Relaxed structures: Pm-3n W(100) on Pm-3m Ni3Ge(100)

1 cell of W(100) on 2 of Ni3Ge(100), with [001] along [011]; the film is strained by −1.1% and −1.1% in the plane and +0.8% along its normal. The learned potential PET-MAD placed the film on the substrate, for up to three pairs of terminations. DFT then relaxed up to 6 Å on each side of the interface, with the rest of the substrate held and the rest of the film rigid, and the same atoms of each slab alone.

The interface (8 Ge, 24 Ni and 20 W atoms), relaxed in r2SCAN+rVV10:
52
Lattice="3.5231 3.5231 0 -3.5231 3.5231 0 0 0 38.4" pbc="T T F"
Ge 0 0.001 6.532
Ni -1.762 1.761 6.522
Ni 1.761 1.761 6.522
Ge 0 3.524 6.532
Ni -0.001 1.762 8.239
Ni -1.762 3.525 8.24
Ni 1.761 3.525 8.24
Ni -0.001 5.286 8.239
Ge 0 0 10.018
Ni 1.76 1.762 9.998
Ge 0 3.523 10.018
Ni 1.76 5.285 9.998
Ni 0 1.762 11.754
Ni -1.762 3.523 11.754
Ni 1.762 3.523 11.754
Ni 0 5.285 11.754
Ge 0 0 13.516
Ni -1.762 1.762 13.516
Ni 1.762 1.762 13.516
Ge 0 3.523 13.516
Ni 1.763 3.527 15.243
Ni 0.004 5.287 15.243
Ni 0.005 1.758 15.309
Ni -1.764 3.528 15.309
Ni 1.812 1.812 17.023
Ge 0.004 3.527 17.031
Ni 1.701 5.224 17.01
Ge 3.469 3.469 17.06
Ni 0.001 1.725 18.659
Ni -1.799 3.524 18.659
Ni 1.709 3.535 18.962
Ni 0.013 5.231 18.963
W -0.961 2.562 20.687
W 1.704 1.704 20.784
W 3.47 3.47 20.766
W 0.809 4.332 21.743
W -0.068 1.7 23.207
W 2.579 2.579 23.214
W -1.823 3.455 23.207
W 0.817 4.339 24.382
W -0.947 2.576 25.724
W 3.456 3.456 25.724
W -1.828 5.217 25.724
W 0.816 4.336 26.97
W -0.946 6.099 28.241
W -0.07 1.698 28.267
W -1.82 3.449 28.265
W 0.816 4.337 29.519
W 3.464 3.466 30.706
W -1.83 5.213 30.712
W -0.945 2.58 30.946
W 0.816 4.342 31.914

The slab of Pm-3m Ni3Ge(100) alone (8 Ge and 24 Ni atoms), relaxed in r2SCAN+rVV10:
32
Lattice="3.5231 3.5231 0 -3.5231 3.5231 0 0 0 25.6" pbc="T T F"
Ge 0 0.001 6.725
Ni -1.762 1.761 6.716
Ni 1.761 1.761 6.716
Ge 0 3.524 6.725
Ni -0.001 1.762 8.433
Ni -1.762 3.525 8.434
Ni 1.761 3.525 8.434
Ni -0.001 5.286 8.433
Ge 0 0 10.212
Ni 1.76 1.762 10.191
Ge 0 3.523 10.212
Ni 1.76 5.285 10.191
Ni 0 1.762 11.947
Ni -1.762 3.523 11.947
Ni 1.762 3.523 11.947
Ni 0 5.285 11.947
Ge 0 0 13.709
Ni -1.762 1.762 13.709
Ni 1.762 1.762 13.709
Ge 0 3.523 13.709
Ni 0 1.761 15.465
Ni -1.761 3.523 15.464
Ni 1.761 3.523 15.464
Ni 0 5.285 15.463
Ge 0 0.001 17.247
Ni -1.762 1.762 17.198
Ni 1.763 1.762 17.198
Ge 0 3.523 17.247
Ni 0 1.762 18.893
Ni -1.761 3.524 18.893
Ni 1.762 3.523 18.893
Ni 0 5.285 18.894

The strained slab of Pm-3n W(100) alone (20 W atoms), relaxed in r2SCAN+rVV10:
20
Lattice="3.5231 3.5231 0 -3.5231 3.5231 0 0 0 25.6" pbc="T T F"
W -0.914 2.616 7.196
W 1.722 1.728 7.322
W 3.498 3.501 7.324
W 0.85 4.374 8.211
W -0.04 1.74 9.687
W 2.611 2.613 9.704
W -1.785 3.487 9.685
W 0.849 4.375 10.879
W 1.73 1.732 12.2
W -0.912 2.614 12.2
W 3.49 3.494 12.2
W 0.85 4.374 13.446
W -0.036 1.736 14.743
W 2.612 2.613 14.717
W -1.786 3.486 14.741
W 0.85 4.374 15.995
W 1.727 1.727 17.188
W 3.498 3.503 17.181
W -0.911 2.618 17.422
W 0.85 4.38 18.39

The interface (8 Ge, 24 Ni and 20 W atoms), relaxed in r2SCAN+rVV10:
52
Lattice="3.5231 3.5231 0 -3.5231 3.5231 0 0 0 38.4" pbc="T T F"
Ge 0 0.001 6.808
Ni -1.762 1.761 6.798
Ni 1.761 1.761 6.798
Ge 0 3.524 6.808
Ni -0.001 1.762 8.515
Ni -1.762 3.525 8.516
Ni 1.761 3.525 8.516
Ni -0.001 5.286 8.515
Ge 0 0 10.294
Ni 1.76 1.762 10.274
Ge 0 3.523 10.294
Ni 1.76 5.285 10.274
Ni 0 1.762 12.03
Ni -1.762 3.523 12.03
Ni 1.762 3.523 12.03
Ni 0 5.285 12.03
Ge 0 0 13.791
Ni -1.762 1.762 13.791
Ni 1.762 1.762 13.791
Ge 0 3.523 13.791
Ni -0.013 1.761 15.548
Ni -1.762 3.51 15.546
Ni 1.762 3.536 15.548
Ni 0.013 5.285 15.546
Ni -1.759 5.282 17.219
Ge -3.523 3.522 17.336
Ge 0 3.522 17.344
Ni -1.763 1.763 17.354
Ni 0.11 1.759 19.103
Ni 1.765 3.413 19.104
Ni -1.764 3.632 19.109
Ni -0.11 5.285 19.11
W -1.758 1.757 20.551
W 0.005 7.04 21.355
W 0.877 2.644 21.588
W -0.86 4.382 21.595
W 1.77 5.276 22.976
W 0.008 3.514 24.141
W -2.641 4.389 24.068
W -0.867 6.162 24.067
W 1.769 5.275 25.454
W 0.888 2.633 26.663
W -0.873 4.395 26.664
W 0.008 7.037 26.663
W -1.752 1.752 27.965
W 0.009 3.515 29.147
W -2.64 4.388 29.161
W -0.867 6.162 29.161
W -1.75 1.752 30.618
W 0.896 2.626 31.509
W -0.863 4.396 31.508
W -3.51 3.517 31.647

The strained slab of Pm-3n W(100) alone (20 W atoms), relaxed in r2SCAN+rVV10:
20
Lattice="3.5231 3.5231 0 -3.5231 3.5231 0 0 0 25.6" pbc="T T F"
W 1.766 5.272 7.218
W 0.005 7.034 8.224
W 0.877 2.637 8.38
W -0.867 4.383 8.38
W 1.766 5.272 9.612
W -2.641 4.388 10.833
W -0.874 6.155 10.833
W 0.005 3.51 10.89
W 1.766 5.272 12.175
W 0.885 2.629 13.399
W -0.877 4.391 13.399
W 0.005 7.033 13.399
W 1.768 5.272 14.701
W 0.006 3.512 15.882
W -2.644 4.384 15.896
W -0.87 6.158 15.897
W 1.77 5.272 17.354
W 0.893 2.622 18.244
W -0.866 4.392 18.243
W -3.514 3.514 18.383
